Computed properties of Mg3ZnGa2Al3 (P-62m)

This crystal was modelled from Mg3PdGa2Al3 (P-62m; itself a constructed crystal) by replacing Pd by Zn.

The geometry is from r2SCAN (500 eV cutoff) under symmetry constraints. Values from the hybrid HSE06 and PBEsol follow a separate relaxation.

Computing times, on virtual CPUs of a shared AMD EPYC server
Method | k-points | One run
r2SCAN | 5×5×9 | 40 s on 1 CPU
PBEsol | 5×5×9 | 24 s on 1 CPU
r2SCAN+SOC | 5×5×9 | 2.4 min on 6 CPUs
HSE06 | 5×5×9 | 73 s on 4 CPUs
One run is the wall time to compute the 9-atom cell from scratch, at fixed geometry with those k-points, plus any analysis of its bands, orbitals and charges, which differs between methods.

The resistivity is only the part that phonons cause in a perfect, ordered crystal, by the Boltzmann equation with harmonic phonons and no thermal expansion. In tests, half of 74 compounds measured 1.1 to 2 times r2SCAN's value, or 1.2 to 2.1 times PBEsol's, in part from their defects. A quarter measured more, carbides often several times as much, and a few about a third less than was computed. The mean over directions is the inverse of the mean conductivity, and is near a polycrystal's value. HSE06 tends to make a metal's bands too wide and its moments too large, so a GGA is often nearer to measurement. The density of states is a broadened average over interpolated bands, and can be 20% or more from the value at the Fermi level itself.

data_Mg3ZnGa2Al3
_symmetry_space_group_name_H-M 'P-62m'
_symmetry_Int_Tables_number 189
_cell_length_a 6.815
_cell_length_b 6.815
_cell_length_c 4.003
_cell_angle_alpha 90
_cell_angle_beta 90
_cell_angle_gamma 120
loop_
_atom_site_label
_atom_site_fract_x
_atom_site_fract_y
_atom_site_fract_z
Mg1 0 0.5952 0
Al1 0 0.2471 0.5
Ga1 0.3333 0.6667 0.5
Zn1 0 0 0

Property | r2SCAN | HSE06 | PBEsol
Formation energy (eV/atom) | −0.114 | −0.099 | −0.111
Volume per atom (Å³) | 17.89 | 18.30 | 17.90
Resistivity from phonons at 300 K (mean over directions), in μΩ cm | 12.7 | n/a | 11.1
Bulk modulus (GPa) | n/a | 63 | 64
Density of states at E_F (states/eV per atom) | 0.28 | 0.26 | 0.32
Highest phonon at Γ (cm⁻¹) | n/a | 279 | 286

It has no band gap in r2SCAN. It has none in HSE06 either.

At 0 K, r2SCAN finds no imaginary vibration in a supercell of 108 atoms.